Relaxed surfaces of La3AlC3 (Pmma)

Miller indices refer to the conventional cell with roughly a = 7.6 Å, b = 3.8 Å, c = 10.4 Å. A slab's termination, or an adsorbate's site, needn't be the most stable one. Unless it was free, the lattice is the bulk crystal's, which may come from another functional.

A (210) slab with N added as an adsorbate (6 Al, 18 C, 18 La and 1 N atoms), relaxed in RPBE with the first 28 atoms held:
43
Lattice="10.4508 0 0 0 10.9733 0 0 0 21.2655" pbc="T T F"
C 0.713 3.992 6.583
C 9.858 4.074 6.6
C 9.738 9.478 6.583
C 0.593 9.56 6.6
La 3.238 4.327 6.665
La 7.213 9.814 6.665
C 7.46 1.323 6.845
La 10.031 1.297 6.775
Al 5.427 1.404 6.823
La 7.296 3.947 6.777
La 0.42 6.784 6.775
C 2.991 6.81 6.845
Al 5.024 6.89 6.823
La 3.155 9.433 6.777
La 3.159 1.312 9.278
La 7.292 6.798 9.278
C 0.667 1.385 9.355
C 9.783 1.359 9.41
Al 5.35 4.115 9.383
C 7.41 4.115 9.383
La 10.054 4.115 9.383
C 0.667 6.846 9.41
C 9.783 6.872 9.355
La 0.397 9.602 9.383
C 3.04 9.602 9.383
Al 5.1 9.602 9.383
La 7.292 1.432 9.487
La 3.159 6.919 9.487
C 2.952 1.482 11.878
Al 5.444 6.757 11.871
C 7.45 6.79 11.906
La 0.444 1.495 11.985
La 3.245 3.914 12.036
La 7.286 4.221 12.009
La 9.963 6.875 12.014
C 9.849 4.156 12.142
La 3.236 9.769 12.107
C 0.705 4.263 12.173
La 7.059 9.488 12.249
C 0.542 9.629 12.263
C 9.72 9.775 12.308
Al 4.941 1.313 12.387
N 5.249 10.532 12.957

A (210) slab with N added as an adsorbate (6 Al, 18 C, 18 La and 1 N atoms), relaxed in RPBE with the first 28 atoms held:
43
Lattice="10.4508 0 0 0 10.9733 0 0 0 21.2655" pbc="T T F"
C 0.713 3.992 6.583
C 9.858 4.074 6.6
C 9.738 9.478 6.583
C 0.593 9.56 6.6
La 3.238 4.327 6.665
La 7.213 9.814 6.665
C 7.46 1.323 6.845
La 10.031 1.297 6.775
Al 5.427 1.404 6.823
La 7.296 3.947 6.777
La 0.42 6.784 6.775
C 2.991 6.81 6.845
Al 5.024 6.89 6.823
La 3.155 9.433 6.777
La 3.159 1.312 9.278
La 7.292 6.798 9.278
C 0.667 1.385 9.355
C 9.783 1.359 9.41
Al 5.35 4.115 9.383
C 7.41 4.115 9.383
La 10.054 4.115 9.383
C 0.667 6.846 9.41
C 9.783 6.872 9.355
La 0.397 9.602 9.383
C 3.04 9.602 9.383
Al 5.1 9.602 9.383
La 7.292 1.432 9.487
La 3.159 6.919 9.487
Al 4.971 1.433 11.934
C 2.935 1.475 11.909
Al 5.409 6.798 11.932
C 7.452 6.862 11.927
La 0.309 1.338 12.019
La 3.073 3.936 11.998
C 0.547 4.426 11.965
La 10.024 6.984 11.981
La 3.126 9.796 11.999
La 7.259 4.234 12.055
La 7.201 9.368 12.118
C 0.575 9.615 12.131
C 9.703 9.699 12.122
C 10.053 3.869 12.716
N 9.182 3.185 13.316

A (210) slab with N added as an adsorbate (6 Al, 18 C, 18 La and 1 N atoms), relaxed in RPBE with the first 28 atoms held:
43
Lattice="10.4508 0 0 0 10.9733 0 0 0 21.2655" pbc="T T F"
C 0.713 3.992 6.583
C 9.858 4.074 6.6
C 9.738 9.478 6.583
C 0.593 9.56 6.6
La 3.238 4.327 6.665
La 7.213 9.814 6.665
C 7.46 1.323 6.845
La 10.031 1.297 6.775
Al 5.427 1.404 6.823
La 7.296 3.947 6.777
La 0.42 6.784 6.775
C 2.991 6.81 6.845
Al 5.024 6.89 6.823
La 3.155 9.433 6.777
La 3.159 1.312 9.278
La 7.292 6.798 9.278
C 0.667 1.385 9.355
C 9.783 1.359 9.41
Al 5.35 4.115 9.383
C 7.41 4.115 9.383
La 10.054 4.115 9.383
C 0.667 6.846 9.41
C 9.783 6.872 9.355
La 0.397 9.602 9.383
C 3.04 9.602 9.383
Al 5.1 9.602 9.383
La 7.292 1.432 9.487
La 3.159 6.919 9.487
C 5.323 8.234 10.844
Al 5.046 1.301 11.92
C 3.019 1.403 11.909
La 3.272 9.671 11.941
La 0.49 1.411 11.994
La 7.342 4.186 11.998
Al 5.575 6.648 11.962
N 7.58 6.632 11.985
La 9.97 6.818 11.988
La 7.145 9.339 12.002
La 3.289 3.875 12.122
C 9.904 4.076 12.14
C 9.791 9.58 12.131
C 0.761 4.167 12.18
C 0.636 9.553 12.193

A (210) slab with N added as an adsorbate (6 Al, 18 C, 18 La and 1 N atoms), relaxed in RPBE with the first 28 atoms held:
43
Lattice="10.4508 0 0 0 10.9733 0 0 0 21.2655" pbc="T T F"
C 0.713 3.992 6.583
C 9.858 4.074 6.6
C 9.738 9.478 6.583
C 0.593 9.56 6.6
La 3.238 4.327 6.665
La 7.213 9.814 6.665
C 7.46 1.323 6.845
La 10.031 1.297 6.775
Al 5.427 1.404 6.823
La 7.296 3.947 6.777
La 0.42 6.784 6.775
C 2.991 6.81 6.845
Al 5.024 6.89 6.823
La 3.155 9.433 6.777
La 3.159 1.312 9.278
La 7.292 6.798 9.278
C 0.667 1.385 9.355
C 9.783 1.359 9.41
Al 5.35 4.115 9.383
C 7.41 4.115 9.383
La 10.054 4.115 9.383
C 0.667 6.846 9.41
C 9.783 6.872 9.355
La 0.397 9.602 9.383
C 3.04 9.602 9.383
Al 5.1 9.602 9.383
La 7.292 1.432 9.487
La 3.159 6.919 9.487
N 4.913 5.395 10.856
C 2.974 1.4 11.891
Al 5.001 1.39 11.916
La 7.227 4.353 11.935
Al 5.411 6.956 11.855
C 7.474 6.973 11.884
La 0.461 1.444 12.004
La 3.292 4.011 12.001
La 10.028 6.965 11.979
La 3.159 9.778 11.991
La 7.212 9.405 12.139
C 0.589 9.654 12.148
C 0.689 4.24 12.17
C 9.843 4.164 12.174
C 9.736 9.751 12.197

A (210) slab (6 Al, 18 C and 18 La atoms), relaxed in RPBE with the first 28 atoms held:
42
Lattice="10.4508 0 0 0 10.9733 0 0 0 21.2655" pbc="T T F"
C 0.713 3.992 6.583
C 9.858 4.074 6.6
C 9.738 9.478 6.583
C 0.593 9.56 6.6
La 3.238 4.327 6.665
La 7.213 9.814 6.665
C 7.46 1.323 6.845
La 10.031 1.297 6.775
Al 5.427 1.404 6.823
La 7.296 3.947 6.777
La 0.42 6.784 6.775
C 2.991 6.81 6.845
Al 5.024 6.89 6.823
La 3.155 9.433 6.777
La 3.159 1.312 9.278
La 7.292 6.798 9.278
C 0.667 1.385 9.355
C 9.783 1.359 9.41
Al 5.35 4.115 9.383
C 7.41 4.115 9.383
La 10.054 4.115 9.383
C 0.667 6.846 9.41
C 9.783 6.872 9.355
La 0.397 9.602 9.383
C 3.04 9.602 9.383
Al 5.1 9.602 9.383
La 7.292 1.432 9.487
La 3.159 6.919 9.487
Al 5.025 1.337 11.942
C 2.99 1.415 11.921
Al 5.425 6.825 11.941
C 7.457 6.903 11.92
La 0.418 1.443 11.991
La 7.294 4.284 11.989
La 10.032 6.931 11.99
La 3.154 9.769 11.989
La 3.233 3.898 12.102
La 7.214 9.386 12.104
C 0.71 4.236 12.177
C 9.854 4.155 12.166
C 0.591 9.639 12.165
C 9.736 9.724 12.178

A (210) slab with O added as an adsorbate (8 Al, 24 C, 24 La and 1 O atoms), relaxed in RPBE with the first 28 atoms held:
57
Lattice="10.4508 0 0 0 10.9733 0 0 0 24.0088" pbc="T T F"
C 0.708 3.997 6.604
C 9.855 4.094 6.612
C 9.743 9.484 6.604
C 0.596 9.581 6.612
La 3.227 4.318 6.675
La 7.224 9.805 6.675
La 10.044 1.302 6.764
La 7.306 3.952 6.765
La 0.407 6.789 6.764
La 3.144 9.439 6.765
C 7.469 1.319 6.854
Al 5.429 1.388 6.863
C 2.981 6.806 6.854
Al 5.022 6.875 6.863
C 0.716 1.373 9.333
Al 5.355 4.058 9.34
C 9.734 6.86 9.333
Al 5.096 9.545 9.34
La 3.241 1.273 9.445
C 9.838 1.35 9.39
C 7.405 4.088 9.361
La 10.046 4.105 9.436
C 0.613 6.836 9.39
La 7.209 6.76 9.445
La 0.405 9.591 9.436
C 3.045 9.575 9.361
La 7.321 1.443 9.486
La 3.129 6.929 9.486
La 7.21 4.245 12.048
La 7.333 9.543 12.016
Al 5.091 1.348 12.115
La 0.437 1.381 12.095
La 3.169 4.011 12.111
C 0.629 4.118 12.143
C 7.4 6.878 12.138
La 10.05 6.863 12.075
Al 5.355 6.991 12.118
La 3.232 9.684 12.053
C 3.042 1.375 12.157
C 9.745 4.109 12.181
C 0.714 9.607 12.203
C 9.836 9.621 12.152
Al 5.427 9.529 14.568
C 7.449 9.612 14.644
C 2.963 4.171 14.684
La 7.284 6.981 14.732
La 3.199 1.503 14.831
La 0.398 4.206 14.756
La 3.221 6.641 14.777
La 9.974 9.631 14.788
La 7.071 1.26 14.904
C 9.837 6.873 14.887
C 0.693 6.975 14.905
C 0.548 1.381 14.961
C 9.713 1.482 15.014
Al 4.964 4.027 15.072
O 5.242 2.344 15.781

A (210) slab (8 Al, 24 C and 24 La atoms), relaxed in RPBE with the first 28 atoms held:
56
Lattice="10.4508 0 0 0 10.9733 0 0 0 24.0088" pbc="T T F"
C 0.708 3.997 6.604
C 9.855 4.094 6.612
C 9.743 9.484 6.604
C 0.596 9.581 6.612
La 3.227 4.318 6.675
La 7.224 9.805 6.675
La 10.044 1.302 6.764
La 7.306 3.952 6.765
La 0.407 6.789 6.764
La 3.144 9.439 6.765
C 7.469 1.319 6.854
Al 5.429 1.388 6.863
C 2.981 6.806 6.854
Al 5.022 6.875 6.863
C 0.716 1.373 9.333
Al 5.355 4.058 9.34
C 9.734 6.86 9.333
Al 5.096 9.545 9.34
La 3.241 1.273 9.445
C 9.838 1.35 9.39
C 7.405 4.088 9.361
La 10.046 4.105 9.436
C 0.613 6.836 9.39
La 7.209 6.76 9.445
La 0.405 9.591 9.436
C 3.045 9.575 9.361
La 7.321 1.443 9.486
La 3.129 6.929 9.486
La 3.13 4.045 12.02
La 7.321 9.531 12.02
La 0.406 1.382 12.072
C 3.045 1.4 12.146
C 0.613 4.135 12.122
La 7.208 4.215 12.065
C 7.407 6.887 12.146
La 10.046 6.868 12.072
C 9.838 9.622 12.12
La 3.242 9.701 12.062
Al 5.096 1.429 12.168
C 9.734 4.114 12.179
Al 5.355 6.919 12.17
C 0.716 9.601 12.178
Al 5.021 4.098 14.643
Al 5.428 9.587 14.64
La 3.143 1.532 14.742
La 0.405 4.183 14.747
C 2.983 4.167 14.655
La 7.306 7.024 14.745
C 7.466 9.654 14.652
La 10.044 9.671 14.742
La 7.223 1.17 14.832
La 3.225 6.657 14.825
C 0.594 1.394 14.895
C 9.742 1.49 14.905
C 9.854 6.879 14.895
C 0.707 6.976 14.905
